Relaxed point defects in Sc6WO12 (R-3)

Each is one defect in a periodic cell, named by the atoms that it adds and removes. Nearby atoms may have rearranged, and its site needn't be the most stable one. Unless it was free, the lattice is the bulk crystal's, which may come from another functional.

Br in place of one O atom (BrO71Sc36W6, charge +1), loosely relaxed in r2SCAN:
114
Lattice="0 -10.6712 -2.9095 -9.2415 -5.3356 2.9095 -9.2415 0 -8.7285" pbc="T T T"
O -10.852 -10.518 -10.602
O -12.745 -11.848 -9.267
O -15.69 -13.128 -9.224
O -8.436 -7.057 -9.223
Sc -10.553 -7.039 -9.053
Sc -10.079 -3.326 -8.977
Sc -14.676 -11.323 -8.945
Sc -11.411 -10.476 -8.551
Sc -7.86 -8.926 -8.536
O -10.039 -8.953 -8.385
O -10.382 -12.245 -8.166
O -16.556 -10.872 -8.152
O -7.39 -10.868 -8.176
O -11.971 -2.884 -8.207
O -17.501 -14.734 -7.712
O -13.229 -9.49 -7.723
O -15.447 -7.768 -7.685
O -12.863 -6.721 -7.698
O -8.622 -1.484 -7.679
O -6.186 -7.741 -7.648
O -10.168 -6.569 -6.937
O -7.634 -5.476 -6.884
O -9.84 -3.786 -6.875
O -14.913 -14.581 -6.82
O -12.276 -13.62 -6.846
O -14.434 -11.822 -6.837
O -11.149 -10.465 -6.425
O -17.355 -9.121 -6.358
O -8.186 -9.046 -6.449
Sc -10.224 -8.607 -6.428
O -13.116 -4.397 -6.364
O -8.499 -12.376 -6.322
O -6.511 -2.457 -6.349
Sc -7.154 -10.899 -6.067
Sc -5.928 -4.391 -6.062
Sc -11.699 -2.979 -6.057
Sc -10.588 -12.394 -6.028
Sc -16.296 -10.911 -6.029
Sc -15.195 -4.394 -6.039
W -13.857 -13.321 -5.796
W -9.232 -5.286 -5.831
Sc -13.014 -9.998 -5.602
Sc -3.828 -10.019 -5.572
Sc -16.022 -7.718 -5.583
Sc -6.797 -7.705 -5.568
Sc -12.593 -6.243 -5.61
Sc -8.427 -2.016 -5.589
O -12.027 -8.168 -5.35
O -14.957 -9.51 -5.286
O -5.819 -9.546 -5.254
O -5.389 -6.272 -5.288
O -14.666 -6.24 -5.271
O -12.799 -12.058 -4.789
O -10.857 -5.125 -4.823
O -8.286 -3.986 -4.767
O -13.282 -14.796 -4.733
O -8.517 -6.624 -4.729
Br -9.7 -9.065 -4.044
O -5.563 -3.934 -3.996
O -10.133 -12.015 -3.904
O -5.267 -1.175 -3.937
O -7.603 -11.092 -3.844
O -3.488 -6.456 -3.455
O -12.811 -6.364 -3.458
O -13.063 -9.737 -3.443
O -3.876 -9.743 -3.447
O -6.536 -7.798 -3.405
Sc -2.478 -8.282 -3.167
Sc -10.113 -14.108 -3.142
Sc -5.964 -9.754 -3.114
Sc -11.917 -8.102 -3.103
Sc -14.775 -5.974 -3.137
Sc -5.437 -5.988 -3.147
W -4.643 -2.673 -2.9
Sc -6.694 -13.135 -2.668
Sc -12.547 -11.619 -2.678
Sc -3.314 -11.625 -2.686
Sc -11.442 -4.991 -2.695
Sc -2.152 -5.049 -2.68
Sc -7.956 -3.566 -2.654
W -9.106 -11.033 -2.635
Sc -8.361 -7.171 -2.632
O -11.996 -13.551 -2.389
O -5.376 -11.615 -2.359
O -1.066 -6.895 -2.397
O -10.396 -6.802 -2.388
O -7.303 -5.466 -2.366
O -10.025 -3.6 -2.374
O -4.003 -4.162 -1.873
O -3.65 -1.4 -1.868
O -10.744 -10.633 -1.813
O -8.207 -9.622 -1.779
O -6.192 -2.529 -1.842
O -8.591 -12.496 -1.728
O -9.954 -14.624 -1.072
O -3.055 -8.161 -1.106
O -5.244 -6.511 -1.058
O -0.959 -1.321 -1.072
O -5.61 -9.276 -1.041
O -12.244 -8.239 -1.046
O -8.456 -7.088 -0.563
O -1.887 -5.128 -0.572
O -11.192 -5.16 -0.543
O -8.126 -3.82 -0.527
Sc -10.567 -7.083 -0.261
Sc -7.065 -5.621 -0.218
W -4.613 -7.997 -0.021
W -0.015 -0.028 -0.022
Sc -3.767 -4.679 0.224
Sc -7.905 -8.945 0.26
Sc -8.314 -12.698 0.372
O -9.993 -8.944 0.51
O -5.726 -4.234 0.542
O -7.657 -5.543 1.851

Br in place of one O atom (BrO71Sc36W6, charge +1), loosely relaxed in HSE06:
114
Lattice="0 -10.6712 -2.9095 -9.2415 -5.3356 2.9095 -9.2415 0 -8.7285" pbc="T T T"
O -10.847 -10.532 -10.601
O -12.744 -11.838 -9.268
O -15.692 -13.134 -9.228
O -8.425 -7.063 -9.225
Sc -10.543 -7.037 -9.058
Sc -10.082 -3.333 -8.98
Sc -14.68 -11.331 -8.948
Sc -11.403 -10.481 -8.547
Sc -7.87 -8.93 -8.528
O -10.047 -8.945 -8.373
O -10.381 -12.25 -8.163
O -7.384 -10.865 -8.17
O -11.966 -2.881 -8.205
O -16.549 -10.871 -8.147
O -17.514 -14.73 -7.71
O -13.218 -9.478 -7.724
O -15.444 -7.778 -7.687
O -12.874 -6.717 -7.7
O -8.614 -1.474 -7.677
O -6.181 -7.756 -7.645
O -10.153 -6.575 -6.938
O -7.639 -5.463 -6.884
O -9.849 -3.796 -6.874
O -14.903 -14.585 -6.819
O -12.279 -13.607 -6.846
O -14.444 -11.831 -6.836
O -11.149 -10.463 -6.423
O -17.355 -9.113 -6.36
O -8.186 -9.045 -6.445
Sc -10.223 -8.605 -6.422
O -13.108 -4.401 -6.368
O -6.519 -2.461 -6.35
O -8.492 -12.38 -6.323
Sc -7.157 -10.896 -6.067
Sc -5.925 -4.39 -6.063
Sc -11.704 -2.969 -6.061
Sc -10.579 -12.39 -6.03
Sc -16.3 -10.903 -6.029
Sc -15.185 -4.393 -6.041
W -13.858 -13.322 -5.798
W -9.233 -5.287 -5.832
Sc -13.01 -9.987 -5.601
Sc -3.824 -10.012 -5.572
Sc -16.019 -7.723 -5.582
Sc -6.793 -7.715 -5.565
Sc -12.603 -6.245 -5.611
Sc -8.426 -2.01 -5.585
O -5.819 -9.555 -5.251
O -14.956 -9.515 -5.283
O -12.017 -8.161 -5.34
O -5.398 -6.269 -5.285
O -14.673 -6.237 -5.271
O -12.811 -12.051 -4.794
O -10.854 -5.142 -4.827
O -8.306 -3.983 -4.768
O -13.273 -14.789 -4.734
O -8.514 -6.625 -4.74
Br -9.688 -9.051 -4.025
O -5.553 -3.935 -3.996
O -10.123 -12.018 -3.899
O -5.276 -1.186 -3.937
O -7.605 -11.08 -3.842
O -3.868 -9.747 -3.45
O -12.814 -6.36 -3.46
O -3.491 -6.447 -3.461
O -13.06 -9.738 -3.446
O -6.546 -7.804 -3.408
Sc -2.482 -8.274 -3.171
Sc -10.116 -14.114 -3.141
Sc -5.952 -9.752 -3.115
Sc -11.928 -8.098 -3.096
Sc -14.781 -5.981 -3.14
Sc -5.443 -5.995 -3.15
W -4.646 -2.673 -2.898
Sc -6.689 -13.141 -2.668
Sc -12.556 -11.62 -2.68
Sc -3.322 -11.626 -2.683
Sc -2.143 -5.059 -2.68
Sc -11.437 -4.999 -2.695
Sc -7.969 -3.568 -2.651
W -9.101 -11.033 -2.638
Sc -8.365 -7.162 -2.646
O -11.992 -13.547 -2.388
O -5.381 -11.614 -2.357
O -1.063 -6.904 -2.394
O -10.399 -6.808 -2.388
O -7.304 -5.465 -2.368
O -10.036 -3.595 -2.368
O -3.992 -4.155 -1.878
O -3.664 -1.397 -1.868
O -10.74 -10.642 -1.82
O -8.214 -9.634 -1.774
O -6.192 -2.545 -1.843
O -8.58 -12.486 -1.724
O -9.961 -14.632 -1.069
O -3.059 -8.148 -1.106
O -5.253 -6.517 -1.059
O -0.941 -1.326 -1.071
O -5.595 -9.28 -1.041
O -12.25 -8.219 -1.04
O -8.45 -7.094 -0.577
O -1.892 -5.132 -0.576
O -11.196 -5.163 -0.547
O -8.127 -3.813 -0.528
Sc -10.559 -7.082 -0.264
Sc -7.072 -5.615 -0.222
W -4.614 -7.995 -0.023
W -0.014 -0.028 -0.021
Sc -3.763 -4.673 0.223
Sc -7.911 -8.947 0.261
Sc -8.307 -12.696 0.375
O -9.999 -8.942 0.511
O -5.727 -4.24 0.543
O -7.66 -5.531 1.851

Br in place of one O atom (BrO71Sc36W6, atomic moments summing to 1 μB), loosely relaxed in HSE06:
114
Lattice="0 -10.6712 -2.9095 -9.2415 -5.3356 2.9095 -9.2415 0 -8.7285" pbc="T T T"
O -10.841 -10.546 -10.59
O -12.735 -11.849 -9.252
O -8.423 -7.063 -9.251
O -15.692 -13.127 -9.224
Sc -10.532 -7.04 -9.074
Sc -10.093 -3.349 -8.985
Sc -14.673 -11.335 -8.946
Sc -11.397 -10.492 -8.541
Sc -7.855 -8.926 -8.545
O -10.039 -8.951 -8.385
O -10.374 -12.257 -8.151
O -16.557 -10.861 -8.175
O -7.389 -10.865 -8.167
O -11.97 -2.889 -8.202
O -17.517 -14.725 -7.728
O -13.211 -9.479 -7.724
O -15.444 -7.797 -7.684
O -6.182 -7.757 -7.654
O -12.891 -6.716 -7.69
O -8.605 -1.469 -7.666
O -10.141 -6.575 -6.948
O -7.638 -5.461 -6.889
O -9.851 -3.804 -6.873
O -14.907 -14.59 -6.816
O -12.284 -13.604 -6.848
O -14.455 -11.84 -6.844
O -8.18 -9.035 -6.454
O -11.146 -10.463 -6.423
O -17.363 -9.116 -6.362
Sc -10.218 -8.598 -6.439
O -13.113 -4.399 -6.365
O -8.496 -12.379 -6.3
O -6.515 -2.466 -6.347
Sc -15.193 -4.387 -6.052
Sc -5.905 -4.399 -6.074
Sc -11.695 -2.979 -6.055
Sc -10.579 -12.384 -5.997
Sc -16.308 -10.905 -6.048
Sc -7.162 -10.891 -6.029
W -13.853 -13.321 -5.799
W -9.227 -5.294 -5.83
Sc -13.009 -9.977 -5.609
Sc -3.819 -10.011 -5.565
Sc -16.026 -7.723 -5.58
Sc -6.775 -7.708 -5.573
Sc -12.613 -6.243 -5.602
Sc -8.419 -2.006 -5.573
O -12.015 -8.156 -5.354
O -14.959 -9.518 -5.297
O -5.809 -9.542 -5.262
O -5.382 -6.266 -5.299
O -14.678 -6.235 -5.265
O -12.825 -12.049 -4.801
O -10.853 -5.148 -4.828
O -8.31 -3.985 -4.765
O -13.271 -14.79 -4.737
O -8.508 -6.623 -4.736
Br -9.706 -9.055 -4.078
O -5.535 -3.939 -4.011
O -10.215 -12.006 -3.851
O -5.297 -1.179 -3.918
O -7.499 -11.127 -3.813
O -13.06 -9.731 -3.467
O -3.869 -9.76 -3.445
O -6.526 -7.808 -3.425
O -3.506 -6.475 -3.447
O -12.811 -6.37 -3.447
Sc -2.501 -8.281 -3.166
Sc -5.444 -6.003 -3.174
Sc -10.102 -14.058 -3.121
Sc -5.971 -9.779 -3.117
Sc -11.914 -8.113 -3.087
Sc -14.781 -5.981 -3.127
W -4.65 -2.675 -2.897
Sc -6.735 -13.084 -2.686
Sc -12.476 -11.602 -2.682
Sc -3.32 -11.632 -2.676
Sc -2.143 -5.078 -2.704
Sc -11.425 -5.011 -2.678
Sc -7.975 -3.587 -2.653
W -9.112 -10.967 -2.635
Sc -8.347 -7.217 -2.628
O -12.006 -13.554 -2.374
O -1.077 -6.914 -2.402
O -10.382 -6.817 -2.385
O -7.305 -5.485 -2.378
O -10.042 -3.588 -2.363
O -5.351 -11.624 -2.325
O -3.978 -4.154 -1.89
O -3.679 -1.398 -1.857
O -8.592 -12.526 -1.771
O -10.825 -10.576 -1.787
O -8.202 -9.522 -1.824
O -6.193 -2.589 -1.85
O -9.98 -14.655 -1.065
O -3.056 -8.145 -1.097
O -5.253 -6.517 -1.056
O -0.946 -1.336 -1.062
O -5.58 -9.279 -1.046
O -12.264 -8.169 -1.048
O -8.451 -7.076 -0.558
O -1.894 -5.142 -0.566
O -8.135 -3.832 -0.552
O -11.188 -5.152 -0.542
Sc -10.557 -7.07 -0.258
Sc -7.073 -5.592 -0.231
W -4.619 -7.994 -0.023
W -0.015 -0.032 -0.019
Sc -7.925 -8.941 0.247
Sc -3.776 -4.676 0.22
Sc -8.322 -12.685 0.312
O -10.006 -8.938 0.511
O -5.735 -4.221 0.54
O -7.663 -5.54 1.85
